Relaxed structures: R-3m HgIn(10-14) on Pmn21 Cu2CdSiS4(010)

2 cells of HgIn(10-14) on 1 of Cu2CdSiS4(010), with [20-2-1] along [001]; the film is strained by +3.3% and +2.8% in the plane and −3.8% along its normal. The learned potential PET-MAD placed the film on the substrate, for up to three pairs of terminations. DFT then relaxed up to 6 Å on each side of the interface, with the rest of the substrate held and the rest of the film rigid, and the same atoms of each slab alone.

The interface (8 Cd, 16 Cu, 12 Hg, 12 In, 32 S and 8 Si atoms), relaxed in r2SCAN+rVV10:
88
Lattice="6.2235 0 0 0 7.5793 0 0 0 50.4" pbc="T T F"
S 0.816 1.709 6.817
S 0.82 5.879 6.815
Cu 2.896 1.845 7.556
Cu 2.897 5.731 7.562
S 4.141 7.578 7.565
Si 0.065 0.003 7.836
Cd 0.116 3.796 8.07
S 3.764 3.788 8.225
S 0.582 0.005 9.943
Cd 3.135 0.001 9.975
Si 3.155 3.791 10.282
S 1.025 3.792 10.451
Cu 0.011 1.859 11.132
Cu 0.01 5.728 11.13
S 3.961 2.068 11.262
S 3.96 5.515 11.26
S 0.84 1.698 13.283
S 0.84 5.881 13.283
Cu 3.109 1.911 13.392
Cu 3.109 5.668 13.392
S 4.133 0 14.123
Si 0.042 0 14.308
Cd 0.018 3.79 14.496
S 3.707 3.79 14.567
S 0.595 0 16.377
Cd 3.13 0 16.448
Si 3.154 3.79 16.636
S 1.022 3.79 16.821
Cu 6.221 1.879 17.552
Cu 6.221 5.7 17.552
S 3.952 2.091 17.661
S 3.952 5.488 17.661
S 0.84 1.698 19.698
S 0.84 5.881 19.698
Cu 3.109 1.911 19.807
Cu 3.109 5.668 19.807
S 4.133 0 20.538
Si 0.042 0 20.723
Cd 0.018 3.79 20.911
S 3.707 3.79 20.982
S 0.595 0 22.792
Cd 3.13 0 22.863
Si 3.154 3.79 23.051
S 1.022 3.79 23.236
Cu 6.221 1.879 23.967
Cu 6.221 5.7 23.967
S 3.952 2.091 24.076
S 3.952 5.488 24.076
S 0.828 1.695 26.111
S 0.828 5.884 26.111
Cu 3.091 1.899 26.206
Cu 3.091 5.68 26.206
S 4.125 0 26.926
Si 0.034 0 27.159
Cd 0.003 3.79 27.296
S 3.691 3.79 27.339
S 0.566 7.578 29.237
Cd 3.095 7.572 29.224
Si 3.16 3.786 29.406
S 1.007 3.788 29.628
S 3.952 2.08 30.422
S 3.952 5.489 30.429
Cu 0.044 1.924 30.682
Cu 0.043 5.648 30.682
In 1.963 1.851 32.587
In 1.953 5.7 32.588
Hg 5.73 7.567 32.603
Hg 5.67 3.755 32.843
Hg 3.268 7.559 34.369
Hg 3.021 3.777 34.488
In 5.694 1.767 35.219
In 5.676 5.692 35.211
Hg 1.024 3.736 36.881
Hg 1.083 7.514 36.902
In 3.985 3.723 37.207
In 3.96 7.516 37.232
In 1.447 1.829 39.323
Hg 4.558 1.829 39.323
In 1.447 5.619 39.323
Hg 4.558 5.619 39.323
In 5.714 3.73 41.398
In 5.714 7.52 41.398
Hg 2.528 3.721 41.482
Hg 2.528 7.511 41.482
In 4.043 1.838 43.469
In 4.043 5.628 43.469
Hg 0.933 1.838 43.869
Hg 0.933 5.627 43.869

The slab of Pmn21 Cu2CdSiS4(010) alone (8 Cd, 16 Cu, 32 S and 8 Si atoms), relaxed in r2SCAN+rVV10:
64
Lattice="6.2235 0 0 0 7.5793 0 0 0 38.4" pbc="T T F"
S 0.816 1.709 7.338
S 0.82 5.879 7.336
Cu 2.896 1.845 8.077
Cu 2.897 5.731 8.083
S 4.141 7.578 8.086
Si 0.065 0.003 8.357
Cd 0.116 3.796 8.591
S 3.764 3.788 8.746
S 0.582 0.005 10.464
Cd 3.135 0.001 10.495
Si 3.155 3.791 10.803
S 1.025 3.792 10.972
Cu 0.011 1.859 11.653
Cu 0.01 5.728 11.651
S 3.961 2.068 11.783
S 3.96 5.515 11.781
S 0.84 1.698 13.804
S 0.84 5.881 13.804
Cu 3.109 1.911 13.913
Cu 3.109 5.668 13.913
S 4.133 0 14.644
Si 0.042 0 14.829
Cd 0.018 3.79 15.017
S 3.707 3.79 15.088
S 0.595 0 16.898
Cd 3.13 0 16.969
Si 3.154 3.79 17.157
S 1.022 3.79 17.342
Cu 6.221 1.879 18.073
Cu 6.221 5.7 18.073
S 3.952 2.091 18.182
S 3.952 5.488 18.182
S 0.84 1.698 20.219
S 0.84 5.881 20.219
Cu 3.109 1.911 20.328
Cu 3.109 5.668 20.328
S 4.133 0 21.059
Si 0.042 0 21.244
Cd 0.018 3.79 21.432
S 3.707 3.79 21.503
S 0.595 0 23.313
Cd 3.13 0 23.384
Si 3.154 3.79 23.572
S 1.022 3.79 23.757
Cu 6.221 1.879 24.488
Cu 6.221 5.7 24.488
S 3.952 2.091 24.597
S 3.952 5.488 24.597
S 0.844 1.72 26.628
S 0.844 5.859 26.628
Cu 3.117 1.92 26.749
Cu 3.117 5.658 26.749
S 4.138 0 27.455
Si 0.046 0 27.615
Cd 0.019 3.789 27.904
S 3.694 3.789 27.933
S 0.651 0 29.681
Cd 3.215 0.002 29.822
Si 3.195 3.791 30.036
S 1.036 3.789 30.3
Cu 6.029 1.953 30.352
Cu 6.029 5.625 30.35
S 3.935 2.084 31.068
S 3.935 5.498 31.066

The strained slab of R-3m HgIn(10-14) alone (12 Hg and 12 In atoms), relaxed in r2SCAN+rVV10:
24
Lattice="6.2235 0 0 0 7.5793 0 0 0 25.6" pbc="T T F"
Hg 4.497 3.965 7.136
Hg 4.505 7.223 7.138
In 1.393 4.07 7.348
In 1.401 7.119 7.351
In 1.052 1.806 9.261
Hg 4.146 1.805 9.343
Hg 3.133 5.596 9.681
In 0.014 5.596 9.865
Hg 1.325 0.027 11.635
Hg 1.348 3.587 11.63
In 4.417 3.678 11.748
In 4.394 7.513 11.752
In 1.841 1.807 13.934
Hg 4.953 1.807 13.934
In 1.841 5.596 13.934
Hg 4.953 5.596 13.934
In 6.108 3.708 16.009
In 6.108 7.497 16.009
Hg 2.922 3.698 16.092
Hg 2.922 7.488 16.092
In 4.438 1.816 18.079
In 4.438 5.605 18.079
Hg 1.328 1.815 18.479
Hg 1.328 5.605 18.479
